Relaxed structures from a DFT study of these cases:
- Cr on Sc's site in Al3Sc (Pm-3m)
- Cr on Al's site in Al3Sc (Pm-3m)

They can include metastable forms and reference structures, such as a clean host or a free molecule. Learned potentials proposed many of the starting structures, and made any amorphous part.

A periodic cell (Al162CrSc53, net moment 3 μB), relaxed in r2SCAN:
216
Lattice="12.2612 0 12.2612 0 12.2612 12.2612 -12.2612 0 12.2612" pbc="T T T"
Cr 0 0 0
Al -2.003 0 2.003
Al 2.003 0 2.003
Al 0 2.003 2.003
Sc -4.082 0 4.082
Sc 0 0 4.104
Sc 4.082 0 4.082
Al -2.036 2.036 4.073
Al 2.036 2.036 4.073
Sc 0 4.082 4.082
Al -6.131 0 6.131
Al -2.045 0 6.127
Al 2.045 0 6.127
Al 6.131 0 6.131
Al -4.088 2.043 6.129
Al 0 2.045 6.127
Al 4.088 2.043 6.129
Al -2.043 4.088 6.129
Al 2.043 4.088 6.129
Al 0 6.131 6.131
Sc -8.179 0 8.179
Sc -4.088 0 8.173
Sc 0 0 8.17
Sc 4.088 0 8.173
Sc 8.179 0 8.179
Al -6.133 2.043 8.173
Al -2.045 2.045 8.173
Al 2.045 2.045 8.173
Al 6.133 2.043 8.173
Sc 0 4.088 8.173
Al -2.043 6.133 8.173
Al 2.043 6.133 8.173
Sc 0 8.179 8.179
Al -6.134 0 10.216
Al -2.045 0 10.217
Al 2.045 0 10.217
Al 6.134 0 10.216
Al -8.188 2.036 10.225
Al -4.088 2.045 10.217
Al 0 2.045 10.217
Al 4.088 2.045 10.217
Al 8.188 2.036 10.225
Al -6.133 4.088 10.218
Al -2.045 4.088 10.217
Al 2.045 4.088 10.217
Al 6.133 4.088 10.218
Al -4.088 6.133 10.218
Al 0 6.134 10.216
Al 4.088 6.133 10.218
Al -2.036 8.188 10.225
Al 2.036 8.188 10.225
Al -10.258 0 10.258
Al 10.258 0 10.258
Al 0 10.258 10.258
Sc -8.157 0 12.261
Sc -4.091 0 12.261
Sc 0 0 12.261
Sc 4.091 0 12.261
Sc 8.157 0 12.261
Al -10.258 2.003 12.261
Al -6.134 2.045 12.261
Al -2.045 2.045 12.261
Al 2.045 2.045 12.261
Al 6.134 2.045 12.261
Al 10.258 2.003 12.261
Sc -8.179 4.082 12.261
Sc -4.088 4.088 12.261
Sc 0 4.091 12.261
Sc 4.088 4.088 12.261
Sc 8.179 4.082 12.261
Al -6.131 6.131 12.261
Al -2.045 6.134 12.261
Al 2.045 6.134 12.261
Al 6.131 6.131 12.261
Sc -4.082 8.179 12.261
Sc 0 8.157 12.261
Sc 4.082 8.179 12.261
Al -2.003 10.258 12.261
Al 2.003 10.258 12.261
Al -6.134 0 14.306
Al -2.045 0 14.306
Al 2.045 0 14.306
Al 6.134 0 14.306
Al -8.188 2.036 14.297
Al -4.088 2.045 14.306
Al 0 2.045 14.306
Al 4.088 2.045 14.306
Al 8.188 2.036 14.297
Al -10.225 4.073 14.297
Al -6.133 4.088 14.304
Al -2.045 4.088 14.306
Al 2.045 4.088 14.306
Al 6.133 4.088 14.304
Al 10.225 4.073 14.297
Al -8.173 6.129 14.304
Al -4.088 6.133 14.304
Al 0 6.134 14.306
Al 4.088 6.133 14.304
Al 8.173 6.129 14.304
Al -6.129 8.173 14.304
Al -2.036 8.188 14.297
Al 2.036 8.188 14.297
Al 6.129 8.173 14.304
Al -4.073 10.225 14.297
Al 4.073 10.225 14.297
Al 0 10.258 14.264
Sc -4.088 0 16.349
Sc 4.088 0 16.349
Al -6.133 2.043 16.349
Al -2.045 2.045 16.349
Al 2.045 2.045 16.349
Al 6.133 2.043 16.349
Sc -8.182 4.079 16.341
Sc -4.088 4.088 16.349
Sc 0 4.088 16.349
Sc 4.088 4.088 16.349
Sc 8.182 4.079 16.341
Al -10.218 6.129 16.349
Al -6.131 6.131 16.346
Al -2.043 6.133 16.349
Al 2.043 6.133 16.349
Al 6.131 6.131 16.346
Al 10.218 6.129 16.349
Sc -8.173 8.173 16.349
Sc -4.079 8.182 16.341
Sc 0 8.179 16.344
Sc 4.079 8.182 16.341
Sc 8.173 8.173 16.349
Al -6.129 10.218 16.349
Al -2.036 10.225 16.334
Al 2.036 10.225 16.334
Al 6.129 10.218 16.349
Sc 0 0 16.352
Al -2.045 0 18.395
Al 2.045 0 18.395
Al -4.088 2.043 18.394
Al 0 2.045 18.395
Al 4.088 2.043 18.394
Al -6.131 4.084 18.392
Al -2.043 4.088 18.394
Al 2.043 4.088 18.394
Al 6.131 4.084 18.392
Al -8.177 6.131 18.392
Al -4.084 6.131 18.392
Al 0 6.131 18.392
Al 4.084 6.131 18.392
Al 8.177 6.131 18.392
Al -10.218 8.173 18.394
Al -6.131 8.177 18.392
Al -2.043 8.173 18.39
Al 2.043 8.173 18.39
Al 6.131 8.177 18.392
Al 10.218 8.173 18.394
Al -8.173 10.218 18.394
Al -4.088 10.218 18.39
Al 0 10.216 18.389
Al 4.088 10.218 18.39
Al 8.173 10.218 18.394
Sc 0 0 20.418
Al -2.036 2.036 20.45
Al 2.036 2.036 20.45
Sc -8.173 4.088 20.434
Sc -4.079 4.079 20.443
Sc 0 4.082 20.44
Sc 4.079 4.079 20.443
Sc 8.173 4.088 20.434
Al -6.131 6.131 20.438
Al -2.043 6.129 20.434
Al 2.043 6.129 20.434
Al 6.131 6.131 20.438
Sc -8.182 8.182 20.443
Sc -4.088 8.173 20.434
Sc 0 8.173 20.434
Sc 4.088 8.173 20.434
Sc 8.182 8.182 20.443
Al -10.225 10.225 20.45
Al -6.133 10.218 20.434
Al -2.045 10.217 20.434
Al 2.045 10.217 20.434
Al 6.133 10.218 20.434
Al 10.225 10.225 20.45
Al 0 2.003 22.52
Al -2.036 4.073 22.486
Al 2.036 4.073 22.486
Al -4.088 6.129 22.48
Al 0 6.127 22.477
Al 4.088 6.129 22.48
Al -6.133 8.173 22.48
Al -2.045 8.173 22.478
Al 2.045 8.173 22.478
Al 6.133 8.173 22.48
Al -8.188 10.225 22.486
Al -4.088 10.217 22.478
Al 0 10.217 22.478
Al 4.088 10.217 22.478
Al 8.188 10.225 22.486
Sc 0 4.104 24.522
Al -2.045 6.127 24.522
Al 2.045 6.127 24.522
Sc -4.088 8.173 24.522
Sc 0 8.17 24.522
Sc 4.088 8.173 24.522
Al -6.134 10.216 24.522
Al -2.045 10.217 24.522
Al 2.045 10.217 24.522
Al 6.134 10.216 24.522
Al 0 6.127 26.567
Al -2.045 8.173 26.567
Al 2.045 8.173 26.567
Al -4.088 10.217 26.567
Al 0 10.217 26.567
Al 4.088 10.217 26.567
Sc 0 8.173 28.611
Al -2.045 10.217 28.611
Al 2.045 10.217 28.611
Al 0 10.216 30.656

A periodic cell (Al161CrSc54, net moment 3.8 μB), relaxed in r2SCAN:
216
Lattice="12.2612 0 12.2612 0 12.2612 12.2612 -12.2612 0 12.2612" pbc="T T T"
Al -2.011 0.034 2.044
Al 2.011 0.034 2.044
Cr 0 2.044 2.044
Al -2.011 2.044 4.053
Al 2.011 2.044 4.053
Sc 0 4.121 4.121
Al -2.047 0.004 6.131
Al 2.047 0.004 6.131
Al -4.082 2.044 6.125
Al 0 2.044 6.127
Al 4.082 2.044 6.125
Al -2.047 4.083 6.131
Al 2.047 4.083 6.131
Al 0 6.139 6.139
Sc -8.175 0 8.176
Sc -4.086 0 8.173
Sc 0 0.001 8.173
Sc 4.086 0 8.173
Sc 8.175 0 8.176
Al -6.131 2.044 8.174
Al -2.044 2.044 8.178
Al 2.044 2.044 8.178
Al 6.131 2.044 8.174
Sc -4.086 4.087 8.173
Sc 0 4.086 8.173
Sc 4.086 4.087 8.173
Al -2.044 6.131 8.177
Al 2.044 6.131 8.177
Sc 0 8.174 8.174
Al -10.215 0.004 10.218
Al -6.129 0.001 10.218
Al -2.043 0 10.218
Al 2.043 0 10.218
Al 6.129 0.001 10.218
Al 10.215 0.004 10.218
Al -8.179 2.044 10.223
Al -4.086 2.044 10.217
Al 0 2.044 10.218
Al 4.086 2.044 10.217
Al 8.179 2.044 10.223
Al -6.129 4.086 10.218
Al -2.043 4.087 10.218
Al 2.043 4.087 10.218
Al 6.129 4.086 10.218
Al -4.087 6.13 10.218
Al 0 6.13 10.219
Al 4.087 6.13 10.218
Al -2.044 8.171 10.217
Al 2.044 8.171 10.217
Al 0 10.21 10.21
Sc 0 12.228 12.228
Sc -8.171 0.001 12.262
Sc -4.086 0 12.261
Sc 0 0 12.261
Sc 4.086 0 12.261
Sc 8.171 0.001 12.262
Al -10.25 2.044 12.296
Al -6.129 2.044 12.262
Al -2.043 2.044 12.262
Al 2.043 2.044 12.262
Al 6.129 2.044 12.262
Al 10.25 2.044 12.296
Sc -8.171 4.086 12.262
Sc -4.086 4.087 12.261
Sc 0 4.087 12.261
Sc 4.086 4.087 12.261
Sc 8.171 4.086 12.262
Al -6.129 6.131 12.262
Al -2.043 6.13 12.261
Al 2.043 6.13 12.261
Al 6.129 6.131 12.262
Sc -4.086 8.176 12.262
Sc 0 8.175 12.262
Sc 4.086 8.176 12.262
Al -2.047 10.218 12.266
Al 2.047 10.218 12.266
Al -6.129 0.001 14.305
Al -2.043 0.001 14.305
Al 2.043 0.001 14.305
Al 6.129 0.001 14.305
Al -8.169 2.044 14.305
Al -4.086 2.044 14.305
Al 0 2.044 14.305
Al 4.086 2.044 14.305
Al 8.169 2.044 14.305
Al -10.25 4.053 14.305
Al -6.129 4.086 14.305
Al -2.043 4.087 14.305
Al 2.043 4.087 14.305
Al 6.129 4.086 14.305
Al 10.25 4.053 14.305
Al -8.179 6.125 14.305
Al -4.086 6.131 14.305
Al 0 6.13 14.305
Al 4.086 6.131 14.305
Al 8.179 6.125 14.305
Al -6.131 8.174 14.305
Al -2.044 8.17 14.305
Al 2.044 8.17 14.305
Al 6.131 8.174 14.305
Al -4.082 10.223 14.305
Al 0 10.221 14.305
Al 4.082 10.223 14.305
Sc -8.171 0.001 16.348
Sc -4.086 0 16.349
Sc 0 0 16.349
Sc 4.086 0 16.349
Sc 8.171 0.001 16.348
Al -6.129 2.044 16.347
Al -2.043 2.044 16.348
Al 2.043 2.044 16.348
Al 6.129 2.044 16.347
Sc -8.171 4.086 16.348
Sc -4.086 4.087 16.349
Sc 0 4.087 16.349
Sc 4.086 4.087 16.349
Sc 8.171 4.086 16.348
Al -10.215 6.131 16.344
Al -6.129 6.131 16.347
Al -2.043 6.13 16.349
Al 2.043 6.13 16.349
Al 6.129 6.131 16.347
Al 10.215 6.131 16.344
Sc -8.175 8.173 16.348
Sc -4.086 8.176 16.348
Sc 0 8.175 16.347
Sc 4.086 8.176 16.348
Sc 8.175 8.173 16.348
Al -2.047 10.218 16.344
Al 2.047 10.218 16.344
Sc 0 12.228 16.382
Al -6.129 0.001 18.392
Al -2.043 0 18.392
Al 2.043 0 18.392
Al 6.129 0.001 18.392
Al -4.086 2.044 18.392
Al 0 2.044 18.391
Al 4.086 2.044 18.392
Al -6.129 4.086 18.392
Al -2.043 4.087 18.392
Al 2.043 4.087 18.392
Al 6.129 4.086 18.392
Al -8.173 6.13 18.392
Al -4.087 6.13 18.392
Al 0 6.13 18.391
Al 4.087 6.13 18.392
Al 8.173 6.13 18.392
Al -10.217 8.177 18.393
Al -6.131 8.174 18.391
Al -2.044 8.171 18.393
Al 2.044 8.171 18.393
Al 6.131 8.174 18.391
Al 10.217 8.177 18.393
Al -8.175 10.218 18.392
Al -4.089 10.218 18.392
Al 0 10.21 18.4
Al 4.089 10.218 18.392
Al 8.175 10.218 18.392
Sc 0 0.001 20.436
Al -2.044 2.044 20.432
Al 2.044 2.044 20.432
Sc -4.086 4.087 20.437
Sc 0 4.086 20.436
Sc 4.086 4.087 20.437
Al -6.131 6.13 20.435
Al -2.044 6.131 20.432
Al 2.044 6.131 20.432
Al 6.131 6.13 20.435
Sc -8.172 8.174 20.435
Sc -4.09 8.174 20.435
Sc 0 8.174 20.435
Sc 4.09 8.174 20.435
Sc 8.172 8.174 20.435
Al -10.217 10.217 20.432
Al -6.131 10.218 20.435
Al -2.044 10.217 20.438
Al 2.044 10.217 20.438
Al 6.131 10.218 20.435
Al 10.217 10.217 20.432
Al 0 2.044 22.483
Al -2.047 4.083 22.479
Al 2.047 4.083 22.479
Al -4.089 6.13 22.479
Al 0 6.139 22.471
Al 4.089 6.13 22.479
Al -6.131 8.174 22.48
Al -2.044 8.177 22.478
Al 2.044 8.177 22.478
Al 6.131 8.174 22.48
Al -8.173 10.218 22.479
Al -4.087 10.218 22.479
Al 0 10.219 22.48
Al 4.087 10.218 22.479
Al 8.173 10.218 22.479
Sc 0 4.121 24.489
Al -2.047 6.131 24.527
Al 2.047 6.131 24.527
Sc -4.086 8.173 24.523
Sc 0 8.173 24.523
Sc 4.086 8.173 24.523
Al -6.129 10.218 24.523
Al -2.043 10.218 24.522
Al 2.043 10.218 24.522
Al 6.129 10.218 24.523
Al 0 6.127 26.566
Al -2.044 8.178 26.566
Al 2.044 8.178 26.566
Al -4.086 10.217 26.566
Al 0 10.218 26.566
Al 4.086 10.217 26.566
Sc 0 8.173 28.608
Al -6.129 10.218 28.609
Al -2.043 10.218 28.61
Al 2.043 10.218 28.61
Al 6.129 10.218 28.609
Al 0 10.219 30.652
